Relaxed crystal structures

Ni5O4(AsO4)2 (C2), relaxed in r2SCAN+U:
{"group": "C2", "cell": {"a": 9.329, "b": 8.63, "c": 5.054, "beta": 96.25}, "sites": [["Ni", "2a", 0, 0, 0], ["Ni", "2a", 0, 0.3314, 0], ["Ni", "2a", 0, 0.6638, 0], ["Ni", "2b", 0, 0.4888, 0.5], ["Ni", "2b", 0, 0.8428, 0.5], ["As", "4c", 0.1846, 0.1662, 0.5522], ["O", "4c", 0.0906, 0.494, 0.8452], ["O", "4c", 0.0928, 0.8314, 0.8613], ["O", "4c", 0.1174, 0.1677, 0.8567], ["O", "4c", 0.1304, 0.0089, 0.3735], ["O", "4c", 0.1305, 0.6624, 0.3836], ["O", "4c", 0.1309, 0.3276, 0.3768]]}

Cs3NiO2(O2)2 (P-1), relaxed in r2SCAN+U:
{"group": "P-1", "cell": {"a": 9.785, "b": 10.561, "c": 5.066, "alpha": 74.09, "beta": 87.91, "gamma": 65.03}, "sites": [["Ni", "1a", 0, 0, 0], ["Ni", "1b", 0, 0, 0.5], ["Cs", "2i", 0.788, 0.8094, 0.3561], ["Cs", "2i", 0.3993, 0.8174, 0.3213], ["Cs", "2i", 0.786, 0.4095, 0.0622], ["O", "2i", 0.8577, 0.0911, 0.2194], ["O", "2i", 0.0827, 0.8602, 0.3125], ["O", "2i", 0.3634, 0.2623, 0.1196], ["O", "2i", 0.4176, 0.1175, 0.1887], ["O", "2i", 0.0077, 0.5009, 0.6293], ["O", "2i", 0.5296, 0.4969, 0.619]]}

Rb3NiO2(O2)2 (P-1), relaxed in r2SCAN+U:
{"group": "P-1", "cell": {"a": 9.122, "b": 9.945, "c": 4.973, "alpha": 74.06, "beta": 88.99, "gamma": 66.47}, "sites": [["Ni", "1a", 0, 0, 0], ["Ni", "1b", 0, 0, 0.5], ["Rb", "2i", 0.7871, 0.8031, 0.3623], ["Rb", "2i", 0.403, 0.8144, 0.3144], ["Rb", "2i", 0.7852, 0.4094, 0.0551], ["O", "2i", 0.8458, 0.0919, 0.2157], ["O", "2i", 0.0848, 0.8508, 0.318], ["O", "2i", 0.3619, 0.2632, 0.1208], ["O", "2i", 0.3915, 0.1149, 0.18], ["O", "2i", 0.0039, 0.4981, 0.6347], ["O", "2i", 0.5107, 0.5014, 0.6313]]}

Cs3NiO2(O2)2 (P-1), relaxed in r2SCAN+U:
{"group": "P-1", "cell": {"a": 5.091, "b": 6.282, "c": 14.499, "alpha": 102.22, "beta": 95.44, "gamma": 91.7}, "sites": [["Cs", "2i", 0.1969, 0.8753, 0.7491], ["Cs", "2i", 0.2785, 0.7196, 0.4418], ["Cs", "2i", 0.2972, 0.5579, 0.1177], ["Ni", "1a", 0, 0, 0], ["Ni", "1d", 0.5, 0, 0], ["O", "2i", 0.1032, 0.368, 0.7408], ["O", "2i", 0.1759, 0.2157, 0.4362], ["O", "2i", 0.2218, 0.7913, 0.9669], ["O", "2i", 0.2592, 0.1751, 0.9665], ["O", "2i", 0.3056, 0.347, 0.6893], ["O", "2i", 0.3463, 0.1814, 0.3706]]}

Cs3NiO2(O2)2 (P-1), relaxed in r2SCAN+U:
{"group": "P-1", "cell": {"a": 5.165, "b": 6.167, "c": 14.966, "alpha": 104.32, "beta": 100.56, "gamma": 84.31}, "sites": [["Ni", "1a", 0, 0, 0], ["Ni", "1d", 0.5, 0, 0], ["Cs", "2i", 0.2485, 0.9163, 0.7458], ["Cs", "2i", 0.2507, 0.7005, 0.4277], ["Cs", "2i", 0.2655, 0.5465, 0.1235], ["O", "2i", 0.1942, 0.1351, 0.9457], ["O", "2i", 0.3076, -0.0132, 0.085], ["O", "2i", 0.1517, 0.4357, 0.7585], ["O", "2i", 0.3109, 0.3818, 0.6948], ["O", "2i", 0.1683, 0.2188, 0.4442], ["O", "2i", 0.3264, 0.1671, 0.3802]]}
